Relaxed structures: Mg2AsH

One point defect at a time was put into Mg2AsH: As vacancy; H interstitial. The perfect cell has 32 atoms. Its lattice was held, and the atoms relaxed.

A neutral As vacancy in Mg2AsH (P4/mmm), 32-atom cell, relaxed in PBEsol (VASP):
{"group": "I4/mmm", "cell": {"a": 8.434, "c": 14.474}, "sites": [["As", "2a", 0, 0, 0], ["As", "4c", 0, 0.5, 0], ["As", "4d", 0, 0.5, 0.25], ["As", "4e", 0, 0, 0.2572], ["H", "16m", 0.2499, 0.2499, 0.1228], ["Mg", "16n", 0, 0.2505, 0.1251], ["Mg", "16n", 0, 0.2527, 0.375]]}

A neutral H interstitial in Mg2AsH (P4/mmm), 32-atom cell, relaxed in PBEsol (VASP):
33
Lattice="0 8.4339 0 -8.4339 0 0 4.2169 4.2169 7.2368" pbc="T T T"
Mg -6.678 4.2 0.048
H -4.565 4.2 0.048
Mg -1.576 4.2 0.048
Mg -4.231 6.087 0.038
Mg -6.122 8.416 0.048
H -4.221 8.416 0.048
Mg -2.314 8.416 0.048
H 0.021 8.416 0.048
Mg 0.021 1.82 0.145
Mg -4.231 2.312 0.059
H 0.065 3.488 0.783
As -6.363 6.324 1.847
As -2.094 6.287 1.799
As -6.234 1.98 1.942
As -2.21 2.007 1.907
Mg -0.006 2.144 3.569
Mg -6.324 4.203 3.588
H -4.238 4.233 3.633
Mg -2.131 4.209 3.596
H 0.004 4.266 3.561
Mg -4.228 6.312 3.659
Mg -0.011 6.304 3.674
Mg -2.107 8.413 3.745
H -0.021 8.383 3.7
Mg 2.086 8.406 3.738
H -4.213 8.35 3.773
Mg -4.223 10.471 3.765
As -2.017 10.636 5.391
As 2.007 10.609 5.426
As -2.146 6.291 5.487
As 2.123 6.329 5.535
H -4.152 9.127 6.55
Mg -4.196 10.796 7.189
